Relaxed surfaces of CdGa4As2Se4 (C222)

Miller indices refer to the conventional cell with roughly a = 5.6 Å, b = 17.3 Å, c = 5.6 Å. A slab's termination, or an adsorbate's site, needn't be the most stable one. Unless it was free, the lattice is the bulk crystal's, which may come from another functional.

A (010) slab (8 As, 4 Cd, 16 Ga and 16 Se atoms), relaxed in r2SCAN+rVV10:
44
Lattice="5.5598 0 0 0 11.1395 0 0 0 31.751" pbc="T T F"
Cd 0 0 8.248
Se 4.151 4.193 8.599
Se 1.409 6.947 8.599
Se 1.713 1.7 8.667
Se 3.847 9.44 8.667
Ga 2.78 5.57 10.025
Ga 5.518 2.983 10.092
Ga 0.042 8.156 10.092
Ga 2.78 0 10.197
As 4.245 1.418 11.507
As 1.315 9.721 11.507
As 1.409 4.221 11.553
As 4.151 6.918 11.553
Ga 2.779 2.78 12.927
Ga 2.781 8.359 12.927
Ga 0 0 12.968
Ga 0 5.57 12.988
Se 1.552 1.236 14.382
Se 4.022 4.291 14.402
Se 1.538 6.848 14.402
Se 4.007 9.904 14.382
Cd 0 2.755 15.875
Cd 0 8.384 15.875
Se 1.538 4.291 17.349
Se 4.022 6.848 17.349
Se 4.007 1.236 17.369
Se 1.552 9.904 17.369
Ga 0 0 18.783
Ga 2.781 2.78 18.824
Ga 0 5.57 18.763
Ga 2.779 8.359 18.824
As 1.315 1.418 20.244
As 4.151 4.221 20.198
As 1.409 6.918 20.198
As 4.245 9.721 20.244
Ga 2.78 0 21.554
Ga 0.042 2.983 21.659
Ga 2.78 5.57 21.726
Ga 5.518 8.156 21.659
Se 3.847 1.7 23.084
Se 1.713 9.44 23.084
Se 1.409 4.193 23.152
Se 4.151 6.947 23.152
Cd 0 0 23.503

A (010) slab (8 As, 4 Cd, 16 Ga and 16 Se atoms), relaxed in r2SCAN+rVV10 with the first 22 atoms held:
44
Lattice="5.5697 0 0 0 11.1196 0 0 0 30.2653" pbc="T T F"
As 1.392 1.372 11.533
As 4.177 4.188 11.533
As 1.392 6.931 11.533
As 4.177 9.748 11.533
Ga 2.785 2.78 12.939
Ga 2.785 8.34 12.939
Ga 0 0 12.964
Ga 0 5.56 12.964
Se 4.318 1.54 14.39
Se 1.252 4.02 14.39
Se 4.318 7.1 14.39
Se 1.252 9.58 14.39
Cd 2.785 0 15.875
Cd 2.785 5.56 15.875
Se 1.252 1.54 17.361
Se 4.318 4.02 17.361
Se 1.252 7.1 17.361
Se 4.318 9.58 17.361
Ga 0 0 18.787
Ga 2.785 2.78 18.812
Ga 0 5.56 18.787
Ga 2.785 8.34 18.812
Cd 1.238 6.713 6.516
Cd 5.565 11.115 8.163
Se 1.411 4.169 8.603
Se 4.146 6.956 8.601
Se 1.691 9.413 8.636
Se 3.879 1.703 8.653
Ga 2.782 5.557 10.038
Ga 0.083 2.92 10.121
Ga 5.485 8.195 10.12
Ga 2.779 11.117 10.131
As 4.198 1.351 20.181
As 1.372 4.209 20.181
As 4.17 6.936 20.27
As 1.399 9.743 20.27
Ga 0 2.78 21.558
Ga 2.607 5.659 21.661
Ga 2.963 11.02 21.661
Ga 0 8.339 21.756
Se 1.9 1.891 23.02
Se 3.669 3.668 23.02
Se 1.19 6.785 23.172
Se 4.379 9.894 23.172

A (041) slab (6 As, 3 Cd, 12 Ga and 12 Se atoms), relaxed in r2SCAN+rVV10:
33
Lattice="5.5697 0 0 -2.7849 14.1097 0 0 0 23.8324" pbc="T T F"
Se 4.277 6.49 7.067
As 4.262 2.465 7.342
Se 1.058 12.844 7.435
Ga 3.21 4.541 7.799
Ga 2.917 0.679 8.236
Se 1.54 8.627 8.699
Cd 0.254 10.921 8.828
Ga 0.001 6.747 9.048
As 1.35 4.72 9.322
Ga -0.127 2.751 9.483
Se 1.065 0.615 9.762
Se -1.602 11.004 10.632
Ga 2.777 8.863 10.788
As 4.178 6.912 11.065
Ga 2.732 4.942 11.301
Se 4.225 3.041 11.634
Cd 2.585 0.965 11.916
Se 1.44 12.999 12.198
Ga -0.053 11.097 12.532
As 1.393 9.127 12.767
Ga -0.008 7.177 13.044
Se 1.183 5.036 13.201
Se 1.065 1.315 14.07
Ga 2.658 13.288 14.349
As -1.435 11.32 14.51
Ga 2.786 9.292 14.784
Cd 3.039 5.119 15.004
Se -1.244 7.412 15.133
Ga 2.917 1.251 15.597
Ga 0.425 11.498 16.034
Se 3.843 3.195 16.398
As 1.477 13.575 16.49
Se 1.492 9.55 16.765

A (021) slab (6 As, 3 Cd, 12 Ga and 12 Se atoms), relaxed in r2SCAN+rVV10:
33
Lattice="5.5697 0 0 -2.7849 10.3126 0 0 0 27.9408" pbc="T T F"
Se 3.673 0.397 7.217
As 4.291 4.331 7.839
Ga 3.025 2.328 8.264
Se -1.186 8.145 8.755
Ga 3.162 6.089 8.964
Cd 2.691 10.221 8.998
Se 1.309 2.014 9.897
Ga -0.112 3.973 9.985
As 1.335 5.89 10.501
Ga 0.035 7.917 10.877
Se 1.334 9.886 11.33
Se 3.998 3.433 11.897
Ga 2.752 5.44 12.442
As -1.389 7.385 12.781
Ga 2.789 9.334 13.203
Se 1.533 0.917 13.437
Cd 0 2.997 13.97
Se 1.533 5.077 14.504
Ga 0.004 6.973 14.738
As 1.396 8.922 15.16
Ga 2.752 0.555 15.499
Se 3.998 2.561 16.044
Se -1.451 6.421 16.61
Ga 2.82 8.39 17.064
As 1.335 0.105 17.44
Ga -0.112 2.022 17.956
Se 1.309 3.981 18.044
Cd -0.093 6.087 18.942
Ga 0.377 10.219 18.977
Se 1.599 8.162 19.186
Ga 3.025 3.666 19.677
As 4.291 1.664 20.101
Se 3.673 5.598 20.724

A (130) slab (6 As, 3 Cd, 12 Ga and 12 Se atoms), relaxed in r2SCAN+rVV10 with the first 11 atoms held:
33
Lattice="5.5598 0 0 0 12.0514 0 0 0 24.6177" pbc="T T F"
Se 4.02 8.182 11.204
As 4.188 4.095 11.332
Ga 2.78 6.074 11.303
Ga 2.78 2.116 11.36
Se 4.02 0.008 11.459
Ga 0 0.168 13.35
As 1.372 2.165 13.339
Ga 0 4.161 13.328
Cd 0 8.19 13.339
Se 1.54 10.324 13.264
Se 1.54 6.057 13.414
As 4.306 8.047 7.068
Se 3.678 12.019 7.206
Se 4.299 3.999 7.325
Ga 3.259 6.037 7.804
Ga 3.032 9.926 7.864
Cd 5.426 0.073 9.088
Ga 5.502 8 9.214
Se 1.561 2.109 9.255
Ga 0.043 3.987 9.312
As 1.379 6.025 9.34
Se 1.334 9.938 9.564
Se 4.025 4.359 15.246
Ga 2.851 2.236 15.267
As 4.171 0.203 15.362
Ga 2.685 10.281 15.435
Se 3.941 8.163 15.507
Ga 0.405 0.194 16.918
Cd 0.373 4.515 16.972
Ga 0.194 8.421 17.031
Se 1.637 2.211 17.425
As 1.562 10.317 17.648
Se 1.152 6.618 18.101
